Relaxed structures: P63/mmc Cd(0001) on Fm-3m K2Te(111)

4 cells of Cd(0001) on 1 of K2Te(111), with [2-1-10] along [10-1]; the film is strained by −3.6% and −3.6% in the plane and +7.0% along its normal. The learned potential PET-MAD placed the film on the substrate, for up to three pairs of terminations. DFT then relaxed up to 6 Å on each side of the interface, with the rest of the substrate held and the rest of the film rigid, and the same atoms of each slab alone.

The interface (Cd20K8Te4), relaxed in r2SCAN+rVV10:
32
Lattice="5.7496 0 0 -2.8748 4.9793 0 0 0 44.8" pbc="T T F"
K -0.001 3.322 6.971
Te 0 0.001 8.076
K 2.883 1.669 9.29
K 0 0 11.623
Te 2.875 1.66 12.797
K 0 3.32 13.971
K 2.875 1.66 16.318
Te 0 3.32 17.491
K 0 0 18.665
K -0.007 3.305 21.026
Te 2.868 4.962 22.14
K 2.863 1.645 23.125
Cd 2.871 4.946 25.285
Cd 1.442 2.45 26.241
Cd 4.319 2.454 26.201
Cd 0.003 4.935 26.194
Cd 0.022 3.265 28.868
Cd 1.455 0.772 28.984
Cd 2.898 3.27 28.997
Cd 4.34 0.772 29.053
Cd 1.456 2.437 31.905
Cd 4.33 2.437 31.905
Cd 0.018 4.926 31.905
Cd 2.893 4.926 31.905
Cd 1.457 0.772 34.871
Cd 4.331 0.772 34.871
Cd 0.019 3.261 34.871
Cd 2.894 3.261 34.871
Cd 1.457 2.436 37.838
Cd 4.332 2.436 37.838
Cd 0.019 4.925 37.838
Cd 2.894 4.925 37.838

The strained slab of P63/mmc Cd(0001) alone (Cd20), relaxed in r2SCAN+rVV10:
20
Lattice="5.7496 0 0 -2.8748 4.9793 0 0 0 25.6" pbc="T T F"
Cd 0.016 4.896 6.848
Cd 4.331 2.404 6.904
Cd 1.458 2.412 6.961
Cd 2.897 4.9 6.991
Cd 1.481 0.759 9.88
Cd 4.349 0.76 9.872
Cd 0.038 3.249 9.892
Cd 2.914 3.251 9.856
Cd -1.391 2.41 12.82
Cd 1.484 2.41 12.82
Cd -2.828 4.9 12.82
Cd 0.047 4.9 12.82
Cd 1.485 0.745 15.786
Cd 4.36 0.745 15.786
Cd 0.048 3.235 15.786
Cd 2.923 3.235 15.786
Cd -1.389 2.409 18.752
Cd 1.486 2.409 18.752
Cd -2.827 4.899 18.752
Cd 0.048 4.899 18.752
